Relaxed structures from a DFT study of these cases:
- an O vacancy with added NH near the interface of amorphous HfO2 on amorphous InGa3Zn2O8
- an O vacancy near the interface of amorphous HfO2 on amorphous InGa3Zn2O8

They can include metastable forms and reference structures, such as a clean host or a free molecule. Learned potentials proposed many of the starting structures, and made any amorphous part.

A periodic cell (Ga30HHf40In10NO159Zn20, charge +2), relaxed in r2SCAN:
261
Lattice="11 0 0 0 11 0 0 0 25.96" pbc="T T T"
O 6.291 8.383 0.01
Ga 0.855 4.839 0.192
O 0.606 1.33 0.382
Ga 1.801 9.355 0.55
O 4.517 5.733 0.728
O 4.288 10.987 0.658
O 0.463 8.104 0.859
O 3.438 8.451 0.898
Zn 4.752 1.894 0.971
O 10.264 5.84 0.959
In 9.724 2.428 1.09
O 7.663 9.958 1.32
Zn 7.251 0.842 1.711
O 1.83 5.513 1.668
O 7.178 5.859 1.691
Zn 7.076 7.956 1.764
In 9.802 9.795 1.808
O 1.065 10.378 1.943
Ga 1.402 1.3 2.124
O 6.215 2.612 2.14
Zn 5.705 4.571 2.067
Ga 4.498 9.77 2.083
O 3.156 2.034 2.175
Ga 0.519 6.774 2.271
O 8.976 7.792 2.324
O 0.583 3.04 2.385
In 3.476 6.764 2.448
O 9.317 0.833 2.454
O 8.876 3.712 2.548
Ga 8.895 5.599 2.518
Zn 2.628 3.848 2.695
O 5.238 8.078 2.844
O 5.784 0.065 2.983
O 1.727 7.856 3.148
O 4.246 4.899 3.373
O 3.366 10.164 3.488
Zn 7.549 2.848 3.636
O 10.584 5.808 3.559
Zn 4.058 1.017 3.693
Ga 1.521 9.662 3.726
Ga 0.169 4.078 3.892
O 10.307 9.623 3.964
O 1.172 0.758 4.061
O 8.163 6.042 4.27
In 10.083 0.785 4.486
In 9.044 7.946 4.485
Ga 6.743 10.647 4.481
O 1.905 4.279 4.563
Ga 5.439 7.873 4.705
O 7.09 8.881 4.702
O 8.019 0.979 4.926
O 3.481 6.91 4.872
O 10.239 2.964 5.025
O 6.619 3.531 5.13
Ga 3.476 5.06 5.161
O 3.687 1.964 5.267
Ga 7.216 5.184 5.542
O 1.633 9.332 5.59
O 5.884 6.418 5.707
O 5.88 0.248 5.995
In 1.9 1.231 6.009
Ga 2.765 8.031 6.126
Zn 5.057 2.894 6.173
O 9.739 7.895 6.443
O 4.582 8.696 6.351
O 10.802 0.317 6.534
Zn 0.015 9.311 6.658
Ga 7.469 1.132 6.76
Ga 10.441 3.391 6.795
O 4.066 4.517 6.84
Ga 4.741 10.385 7.116
O 1.044 2.627 7.319
O 10.545 5.135 7.299
O 7.949 5.192 7.26
O 3.036 0.028 7.397
Zn 5.666 7.229 7.398
O 6.299 2.324 7.598
O 9.072 2.305 7.552
Ga 9.136 6.608 7.606
O 2.04 7.432 7.708
O 8.3 10.761 7.784
Ga 9.935 0.613 8.191
O 7.407 7.647 8.221
Zn 0.949 5.871 8.267
O 0.386 9.829 8.643
In 7.707 3.619 8.667
O 5.756 10.429 8.653
Ga 4.212 4.673 8.763
Ga 7.46 9.416 8.841
O 4.555 6.667 8.873
Ga 2.19 10.339 8.888
Zn 1.777 2.652 9.012
Zn 5.455 1.574 9.188
O 3.792 2.858 9.157
O 10.206 6.902 9.202
Ga 2.862 7.393 9.441
O 6.015 4.63 9.55
O 2.395 5.46 9.594
O 3.46 9.186 9.572
O 1.958 0.774 9.97
O 9.923 1.012 10.02
Ga 10.727 8.686 9.992
O 7.173 2.033 10.097
O 8.954 9.332 10.114
In 6.327 6.644 10.168
O 8.898 4.135 10.413
O 6.442 8.83 10.471
O 1.345 7.841 10.586
Ga 4.897 9.916 10.591
Ga 9.568 5.854 10.656
O 4.851 0.749 10.793
O 1.216 3.146 10.777
Ga 8.335 0.887 10.995
Zn 0.496 0.438 11.133
In 3.284 2.03 11.223
O 8.153 6.838 11.182
Ga 1.888 4.833 11.425
Zn 7.205 3.405 11.539
O 3.602 4.056 11.713
O 10.988 5.313 11.673
Ga 7.976 8.791 11.668
O 5.031 6.782 11.842
O 0.077 9.609 11.841
In 10.291 3.152 12.006
O 7.711 10.653 12.208
O 4.577 9.487 12.364
O 8.371 2.071 12.474
Ga 4.797 5.123 12.517
Ga 1.132 8.055 12.476
O 10.99 1.303 12.803
O 2.1 6.335 12.809
O 2.821 0.947 12.934
N 6.474 4.389 12.963
H 7.121 5.175 13.056
Zn 5.679 8.123 13.155
O 1.279 3.727 13.343
O 10.585 7.422 13.393
O 7.586 8.198 13.358
Zn 10.369 10.422 13.455
Zn 3.443 10.234 13.629
O 9.685 4.209 13.794
Hf 0.237 5.526 13.861
O 2.127 8.646 14.017
Hf 7.411 0.817 14.081
Hf 1.563 1.946 14.113
O 4.277 5.259 14.358
O 5.711 2.071 14.648
Zn 8.962 7.507 14.557
Hf 3.166 6.943 14.696
O 8.914 10.679 14.724
O 4.915 7.98 14.925
O 0.526 10.802 15.033
Hf 5.682 4.036 15.088
O 8.462 2.143 15.322
O 6.111 10.645 15.252
O 1.643 5.702 15.354
O 3.044 2.482 15.488
O 3.29 10.602 15.524
O 7.286 5.085 15.624
O 10.046 5.97 15.598
O 0.415 2.183 15.773
Hf 9.098 4.11 15.8
Hf 9.933 0.857 16.102
Hf 4.588 1.017 16.092
O 7.951 7.93 16.137
Hf 1.552 9.478 16.158
Hf 6.154 8.883 16.417
O 2.7 7.705 16.582
O 10.979 8.123 16.69
O 10.934 4.134 17.031
O 5.372 3.954 17.052
Hf 0.663 6.218 17.074
Hf 1.82 3.006 17.153
O 5.464 7.192 17.518
O 10.118 10.397 17.496
O 5.924 1.213 17.6
O 8.42 4.278 17.717
Hf 9.127 8.517 17.743
Hf 6.835 5.637 17.817
O 9.504 1.844 17.873
O 3.473 1.877 17.881
O 4.934 9.711 17.924
O 7.478 9.718 17.889
O 2.132 10.119 17.89
O 2.163 4.844 18.003
Hf 3.671 8.088 18.427
O 1.021 1.817 18.575
O 8.221 6.866 18.671
Hf 5.253 2.839 18.813
Hf 10.045 3.657 18.889
O 10.736 5.774 18.896
O 1.645 7.521 18.975
Hf 6.391 10.944 19.215
Hf 10.056 0.437 19.251
Hf 2.649 0.518 19.32
O 6.057 4.771 19.43
O 10.128 8.445 19.54
O 3.832 6.462 19.665
O 6.9 2.091 19.793
Hf 1.769 5.629 19.917
O 4.606 0.94 19.987
O 3.236 9.423 20.086
O 8.349 10.807 20.111
O 8.831 4.539 20.249
O 0.755 10.797 20.174
O 0.704 3.922 20.329
O 4.154 3.449 20.428
Hf 9.457 6.51 20.438
O 9.826 2.101 20.461
Hf 0.961 8.782 20.51
O 6.125 9.753 20.928
O 2.335 1.618 21.136
Hf 4.737 5.324 21.176
Hf 7.614 3.25 21.276
O 0.403 6.798 21.264
O 8.044 7.691 21.31
Hf 0.53 2.308 21.534
O 2.658 5.604 21.741
Hf 8.091 9.635 21.799
Hf 4.354 9.049 21.856
O 10.255 9.473 21.934
Hf 4.183 2.011 21.995
O 6.634 4.896 21.98
O 5.287 7.182 22.011
O 2.269 8.444 22.154
O 6.206 2.148 22.496
O 9.134 5.713 22.456
O 4.201 10.964 22.514
O 8.685 2.814 22.942
O 4.227 3.977 22.896
Hf 7.227 6.671 22.93
O 0.458 3.484 23.135
Hf 1.614 6.768 23.076
O 0.408 0.938 23.229
O 7.192 8.704 23.49
O 8.648 10.774 23.484
Hf 10.647 10.154 23.739
Hf 9.637 4.384 23.878
O 3.153 1.72 24.017
O 0.316 8.205 23.979
O 4.277 8.924 24.012
Hf 7.082 2.193 24.388
O 3.091 6.36 24.409
O 0.302 5.793 24.523
O 5.785 5.962 24.457
Hf 3.906 10.864 24.549
O 6.051 0.311 24.667
Hf 1.251 2.176 24.663
O 8.472 6.55 24.719
Hf 4.121 4.476 24.785
O 1.907 10.296 24.952
O 8.018 3.907 25.074
Hf 7.48 9.961 25.124
Hf 4.62 7.452 25.34
O 5.409 3.001 25.396
Hf 10.172 7.351 25.397
O 10.655 3.495 25.53
O 2.316 3.816 25.478
O 9.569 9.415 25.503
Zn 7.181 5.468 25.793
O 8.166 1.253 25.904

A periodic cell (Ga30HHf40In10NO159Zn20), relaxed in r2SCAN:
261
Lattice="11 0 0 0 11 0 0 0 25.96" pbc="T T T"
O 6.292 8.403 0.006
Ga 0.878 4.85 0.183
O 0.635 1.33 0.365
Ga 1.819 9.359 0.547
O 4.52 5.747 0.732
O 4.287 10.992 0.653
O 0.532 8.064 0.823
O 10.285 5.837 0.939
O 3.454 8.462 0.905
Zn 4.777 1.891 0.979
In 9.74 2.444 1.081
O 7.709 9.964 1.321
Zn 7.292 0.857 1.712
O 1.839 5.513 1.672
O 7.184 5.868 1.702
Zn 7.086 7.975 1.78
In 9.799 9.813 1.819
O 1.052 10.372 1.932
Ga 1.409 1.298 2.117
O 6.228 2.624 2.132
Zn 5.716 4.577 2.073
Ga 4.508 9.778 2.085
O 3.164 2.031 2.167
Ga 0.516 6.778 2.265
O 9.037 7.78 2.329
O 0.593 3.037 2.369
O 9.349 0.866 2.46
O 8.903 3.73 2.544
Ga 8.899 5.618 2.522
In 3.474 6.77 2.457
Zn 2.635 3.844 2.687
O 5.235 8.083 2.852
O 5.777 0.064 2.972
O 1.718 7.861 3.15
O 4.244 4.902 3.366
O 3.354 10.171 3.474
Zn 7.561 2.874 3.617
O 10.595 5.803 3.553
Zn 4.059 1.017 3.697
Ga 1.515 9.669 3.725
Ga 0.164 4.072 3.873
O 10.312 9.647 3.973
O 1.182 0.769 4.053
O 8.176 6.054 4.281
In 10.093 0.805 4.491
In 9.061 7.956 4.482
Ga 6.752 10.661 4.461
O 1.899 4.264 4.552
Ga 5.452 7.891 4.705
O 7.105 8.895 4.682
O 8.027 0.984 4.923
O 3.468 6.898 4.868
O 10.233 2.978 5.022
O 6.607 3.563 5.089
Ga 3.464 5.049 5.148
O 3.691 1.985 5.256
Ga 7.215 5.196 5.545
O 1.625 9.328 5.582
O 5.896 6.444 5.71
O 5.874 0.259 5.963
In 1.905 1.272 6.006
Ga 2.753 8.025 6.115
Zn 5.073 2.905 6.165
O 4.569 8.703 6.321
O 9.736 7.912 6.444
O 10.823 0.342 6.531
Zn 0.015 9.329 6.66
Ga 7.474 1.123 6.757
Ga 10.429 3.417 6.794
O 4.077 4.535 6.818
Ga 4.731 10.395 7.086
O 1.045 2.674 7.3
O 7.94 5.194 7.263
O 10.528 5.162 7.294
O 3.025 0.036 7.38
Zn 5.652 7.246 7.403
O 6.323 2.331 7.567
O 9.09 2.317 7.564
Ga 9.108 6.631 7.611
O 2.015 7.454 7.699
O 8.325 10.766 7.776
Ga 9.954 0.625 8.201
O 7.402 7.661 8.209
Zn 0.906 5.909 8.291
O 0.363 9.86 8.639
O 5.777 10.41 8.583
In 7.694 3.615 8.683
Ga 4.2 4.691 8.743
Ga 7.431 9.43 8.833
O 4.524 6.68 8.859
Ga 2.178 10.369 8.885
Zn 1.73 2.709 9.014
Zn 5.492 1.518 9.145
O 3.745 2.901 9.112
O 10.176 6.933 9.205
Ga 2.834 7.418 9.436
O 5.992 4.64 9.523
O 2.353 5.501 9.601
O 3.445 9.204 9.55
O 1.939 0.811 9.954
O 9.948 1.016 10.036
Ga 10.689 8.735 10.004
O 7.195 2.028 10.087
O 8.907 9.375 10.132
In 6.298 6.64 10.173
O 8.854 4.155 10.438
O 6.387 8.831 10.459
O 1.315 7.893 10.575
O 4.83 0.727 10.735
Ga 9.526 5.872 10.66
Ga 4.845 9.907 10.657
O 1.149 3.186 10.772
Ga 8.336 0.871 10.971
In 3.335 2.069 11.128
Zn 0.528 0.512 11.188
O 8.122 6.871 11.169
Ga 1.853 4.87 11.427
Zn 7.211 3.366 11.575
O 3.551 4.073 11.711
O 10.952 5.359 11.67
Ga 7.898 8.812 11.677
O 5.041 6.708 11.843
O 0.06 9.66 11.828
In 10.305 3.138 12.04
O 7.604 10.686 12.178
O 4.463 9.415 12.374
O 8.458 2.021 12.474
Ga 4.82 5.062 12.528
Ga 1.113 8.101 12.469
O 2.052 6.386 12.783
O 2.922 1.091 12.901
O 0.119 1.324 12.918
N 6.337 4.115 13.079
Zn 5.629 8.089 13.159
O 1.239 3.817 13.335
H 7.012 4.842 13.329
O 10.554 7.48 13.387
O 7.538 8.241 13.368
Zn 10.342 10.464 13.44
Zn 3.389 10.302 13.584
O 9.602 4.254 13.752
Hf 0.155 5.572 13.839
Hf 7.405 0.862 14.042
O 2.097 8.675 14.024
Hf 1.766 2.112 14.122
O 4.199 5.271 14.323
Zn 8.955 7.622 14.52
Hf 3.116 6.941 14.651
O 8.84 10.708 14.694
O 5.688 1.903 14.836
O 4.884 7.919 14.942
O 0.282 10.526 15.124
Hf 5.31 3.844 15.198
O 6.143 10.507 15.219
O 8.521 2.155 15.3
O 1.578 5.738 15.305
O 3.046 10.83 15.421
O 3.176 2.869 15.477
O 9.979 5.956 15.593
Hf 8.91 4.159 15.729
O 7.05 4.955 15.656
O 0.666 1.94 15.809
Hf 9.95 0.836 16.075
Hf 1.534 9.433 16.15
Hf 4.719 0.631 16.246
O 7.994 7.892 16.152
Hf 6.164 8.762 16.356
O 2.673 7.67 16.572
O 10.946 8.088 16.773
O 10.937 4.046 16.949
Hf 0.596 6.163 17.028
Hf 1.877 2.984 17.172
O 5.278 3.991 17.186
O 4.74 9.801 17.483
O 9.947 10.395 17.527
O 5.465 7.211 17.594
O 6.04 1.19 17.684
O 8.418 4.289 17.7
Hf 6.782 5.58 17.835
Hf 9.076 8.491 17.797
O 3.506 1.784 17.854
O 9.565 1.849 17.857
O 2.088 10.089 17.904
O 2.135 4.845 17.977
O 7.341 9.603 18
Hf 3.648 8.095 18.392
O 1.06 1.781 18.631
O 8.192 6.819 18.701
Hf 10.065 3.651 18.842
Hf 5.272 2.793 18.855
O 10.736 5.755 18.873
O 1.67 7.548 19.023
Hf 10.156 0.465 19.233
Hf 6.544 0.009 19.32
Hf 2.695 0.477 19.325
O 6.112 4.712 19.498
O 3.836 6.421 19.629
O 10.108 8.405 19.577
O 6.968 2.091 19.84
Hf 1.789 5.643 19.897
O 4.671 0.935 19.995
O 3.435 9.435 20.016
O 8.453 10.819 20.144
O 8.867 4.509 20.237
O 0.811 10.754 20.192
O 0.743 3.923 20.301
O 4.158 3.433 20.439
Hf 9.446 6.473 20.436
O 9.88 2.1 20.453
Hf 0.909 8.751 20.531
O 6.207 9.787 20.976
O 2.379 1.587 21.136
Hf 4.737 5.325 21.172
Hf 7.629 3.296 21.301
O 0.396 6.765 21.276
O 8.075 7.685 21.335
Hf 0.582 2.325 21.506
O 2.667 5.597 21.729
Hf 4.409 9.053 21.844
Hf 8.159 9.626 21.837
Hf 4.21 2.015 22.021
O 6.628 4.91 22.017
O 5.309 7.188 21.993
O 10.303 9.455 21.962
O 2.312 8.436 22.087
O 6.225 2.151 22.509
O 9.123 5.685 22.457
O 4.236 10.964 22.517
O 8.703 2.815 22.949
O 4.236 3.98 22.905
Hf 7.247 6.678 22.949
O 0.481 3.487 23.119
Hf 1.654 6.767 23.062
O 0.446 0.944 23.219
O 7.224 8.714 23.502
O 8.706 10.766 23.506
Hf 10.707 10.163 23.765
Hf 9.663 4.382 23.876
O 3.18 1.714 24.02
O 0.371 8.209 23.973
O 4.282 8.919 24.005
Hf 7.108 2.205 24.403
O 3.116 6.363 24.398
O 0.328 5.791 24.499
O 5.805 5.973 24.47
Hf 3.935 10.856 24.549
O 6.079 0.31 24.681
Hf 1.276 2.184 24.654
O 8.497 6.573 24.724
Hf 4.15 4.489 24.789
O 1.92 10.294 24.942
O 8.042 3.927 25.074
Hf 7.515 9.97 25.153
O 5.43 3.008 25.399
Hf 10.212 7.356 25.387
Hf 4.644 7.463 25.357
O 10.687 3.498 25.522
O 2.341 3.825 25.471
O 9.625 9.415 25.512
Zn 7.217 5.489 25.806
O 8.212 1.275 25.882

A periodic cell (Ga30HHf40In10NO159Zn20, charge +4), relaxed in r2SCAN:
261
Lattice="11 0 0 0 11 0 0 0 25.96" pbc="T T T"
Ga 0.862 4.929 0.174
O 0.619 1.44 0.467
Ga 1.819 9.417 0.552
O 4.356 10.978 0.636
O 4.522 5.767 0.722
O 0.539 8.111 0.812
Zn 4.822 1.878 0.948
O 10.275 5.885 0.948
O 3.446 8.49 0.9
In 9.698 2.458 1.06
O 7.724 9.97 1.331
O 1.833 5.609 1.655
O 7.219 5.887 1.706
Zn 7.303 0.854 1.753
Zn 7.123 7.983 1.763
In 9.815 9.844 1.853
Zn 5.733 4.597 2.012
O 1.04 10.404 1.953
O 3.211 2.004 2.126
O 6.219 2.643 2.137
Ga 4.545 9.795 2.09
Ga 1.431 1.336 2.185
Zn 2.697 3.881 2.345
Ga 0.467 6.842 2.279
O 9.101 7.82 2.347
In 3.454 6.84 2.425
O 9.371 0.888 2.472
O 0.814 3.154 2.548
O 8.89 3.694 2.547
Ga 8.926 5.566 2.535
O 5.285 8.096 2.813
O 5.809 0.072 3.009
O 1.675 7.896 3.196
O 4.18 4.831 3.287
O 3.377 10.197 3.469
Zn 7.51 2.896 3.627
O 10.604 5.799 3.574
Zn 4.099 1.057 3.682
Ga 1.54 9.708 3.733
Ga 0.359 4.171 4.033
O 1.196 0.753 4.089
O 10.299 9.679 4.075
O 8.159 6.053 4.278
In 10.093 0.84 4.501
In 9.066 7.944 4.481
Ga 6.748 10.608 4.498
O 3.595 6.963 4.717
Ga 5.479 7.817 4.673
O 7.098 8.839 4.747
O 8.019 0.953 4.947
O 10.347 2.976 5.044
O 1.865 4.678 5.059
Ga 3.705 5.098 5.082
O 3.676 2.037 5.235
O 6.621 3.546 5.171
Ga 7.283 5.182 5.586
O 1.685 9.366 5.621
O 5.804 6.279 5.69
O 5.869 0.185 6.023
In 1.961 1.185 6.029
Ga 2.773 7.989 6.016
Zn 5.051 2.874 6.209
O 4.571 8.647 6.332
O 9.818 7.818 6.421
Zn 10.98 9.342 6.541
O 10.854 0.36 6.594
Ga 7.45 1.083 6.753
Ga 10.482 3.25 6.839
O 3.924 4.53 6.928
Zn 1.722 5.123 6.992
Ga 4.742 10.304 7.141
O 8.151 5.148 7.248
O 1.211 2.701 7.309
O 3.072 0.023 7.445
O 10.82 4.974 7.35
Zn 5.515 7.179 7.366
Ga 9.585 6.359 7.479
O 2.142 7.052 7.479
O 9.112 2.227 7.596
O 6.292 2.269 7.602
O 8.298 10.702 7.749
O 7.202 7.612 8.234
Ga 9.931 0.501 8.254
In 7.729 3.542 8.613
O 0.307 9.745 8.622
Ga 7.42 9.355 8.738
O 5.733 10.27 8.705
Ga 4.25 4.624 8.885
Ga 2.123 10.277 8.853
O 4.556 6.61 8.951
Zn 1.769 2.594 9.075
Zn 5.416 1.443 9.234
O 10.039 6.881 9.216
O 3.83 2.819 9.298
Ga 2.683 7.197 9.302
O 3.322 9.018 9.471
O 6.112 4.592 9.584
O 2.585 5.325 9.726
O 1.862 0.706 9.929
Ga 10.627 8.589 9.95
In 6.432 6.617 10.004
O 9.878 0.94 10.091
O 7.095 2.044 10.086
O 8.83 9.258 10.068
O 8.957 4.001 10.391
Ga 9.746 5.66 10.536
O 1.233 7.717 10.565
Ga 4.742 9.702 10.581
O 6.326 8.631 10.66
O 4.774 0.52 10.838
O 1.236 3.052 10.872
Ga 8.266 1.012 11.014
Zn 0.493 0.348 11.209
In 3.271 1.886 11.241
O 8.245 6.571 11.207
Zn 7.099 3.57 11.413
Ga 1.984 4.755 11.382
Ga 7.899 8.969 11.644
O 0.06 5.182 11.698
O 10.93 9.52 11.824
In 10.299 3.064 12.065
O 3.518 3.761 12.205
H 8.077 6.668 12.171
O 7.735 10.723 12.234
O 5.785 5.836 12.339
O 4.327 9.023 12.3
Ga 1.041 7.992 12.433
O 8.135 2.197 12.517
O 2.533 0.678 12.744
N 6.107 4.717 12.718
O 2.102 6.185 12.84
O 10.818 1.19 12.885
O 7.648 8.025 13.197
O 10.518 7.333 13.347
Zn 5.753 8.221 13.258
Zn 10.05 10.316 13.392
Zn 3.337 10.074 13.496
O 1.149 3.464 13.646
O 9.613 4.199 13.764
Hf 0.173 5.472 13.847
Ga 2.919 3.862 13.956
O 1.996 8.571 13.998
Hf 7.321 0.951 14.065
Hf 1.425 1.307 14.291
O 4.104 5.126 14.618
Zn 8.974 7.502 14.617
O 5.661 2.114 14.7
Hf 3.119 6.952 14.679
O 8.706 10.705 14.768
O 4.9 7.877 14.927
O 0.256 10.646 14.982
Hf 5.705 4.075 15.133
O 5.944 10.6 15.079
O 8.379 2.201 15.349
O 2.958 2.552 15.326
O 1.608 5.641 15.331
O 2.86 10.88 15.293
O 7.292 5.154 15.462
O 10.028 5.974 15.576
Hf 9.05 4.144 15.798
O 0.414 1.938 15.952
O 7.935 8.001 16.128
Hf 4.577 0.787 16.176
Hf 9.756 0.842 16.162
Hf 1.395 9.435 16.189
Hf 6.094 8.901 16.388
O 2.589 7.723 16.535
O 10.864 8.121 16.723
O 10.882 4.103 16.979
O 5.395 4.066 17.066
Hf 0.602 6.206 17.06
Hf 1.747 2.999 17.169
O 4.601 9.919 17.359
O 5.936 1.255 17.588
O 5.427 7.336 17.585
O 9.991 10.42 17.553
O 8.354 4.362 17.674
O 3.433 1.877 17.797
Hf 9.014 8.563 17.81
O 9.435 1.886 17.911
Hf 6.781 5.706 17.871
O 7.286 9.727 17.95
O 1.988 10.181 17.855
O 2.093 4.849 17.984
Hf 3.585 8.148 18.405
O 0.989 1.875 18.644
O 8.156 6.916 18.708
Hf 5.233 2.898 18.804
Hf 10.007 3.701 18.905
O 10.684 5.802 18.856
O 1.608 7.58 18.959
Hf 6.492 0.125 19.319
Hf 2.656 0.55 19.326
Hf 10.112 0.52 19.289
O 6.02 4.841 19.442
O 3.781 6.505 19.623
O 10.077 8.462 19.557
O 6.913 2.189 19.777
O 4.63 1.009 19.934
Hf 1.75 5.687 19.913
O 3.386 9.51 19.966
O 8.399 10.888 20.135
O 8.78 4.579 20.209
O 0.796 10.815 20.186
O 0.666 3.994 20.327
O 4.149 3.494 20.413
O 9.845 2.161 20.493
Hf 9.43 6.527 20.464
Hf 0.87 8.806 20.53
O 6.165 9.858 20.935
O 2.349 1.669 21.114
Hf 4.707 5.39 21.18
Hf 7.605 3.323 21.331
O 0.381 6.823 21.259
O 8.047 7.731 21.321
Hf 0.557 2.391 21.565
O 2.638 5.64 21.724
Hf 4.374 9.107 21.841
Hf 8.109 9.673 21.834
O 10.274 9.511 21.93
Hf 4.184 2.085 22.024
O 6.608 4.953 21.982
O 5.285 7.244 21.985
O 2.301 8.482 22.049
O 9.114 5.716 22.433
O 4.199 0.023 22.493
O 6.212 2.192 22.483
O 4.223 4.038 22.889
Hf 7.234 6.715 22.947
O 8.694 2.873 22.962
Hf 1.651 6.822 23.075
O 0.422 1.005 23.25
O 0.495 3.544 23.168
O 7.218 8.746 23.494
O 8.679 10.815 23.485
Hf 10.669 10.213 23.748
Hf 9.642 4.45 23.911
O 3.174 1.786 24.017
O 0.369 8.271 23.959
O 4.261 8.97 23.99
Hf 7.108 2.227 24.404
O 3.114 6.399 24.388
O 0.323 5.852 24.497
O 5.805 6.006 24.46
Hf 3.935 10.913 24.541
O 6.073 0.349 24.64
Hf 1.274 2.22 24.707
O 8.521 6.559 24.698
Hf 4.148 4.522 24.791
O 1.915 10.405 24.977
O 8.048 3.936 25.113
Hf 7.505 10.009 25.163
Hf 4.645 7.511 25.344
O 5.433 3.04 25.386
Hf 10.207 7.42 25.386
O 10.683 3.553 25.547
O 2.347 3.865 25.543
O 9.608 9.456 25.487
Zn 7.22 5.524 25.802
O 8.187 1.275 25.888
O 6.306 8.423 25.947
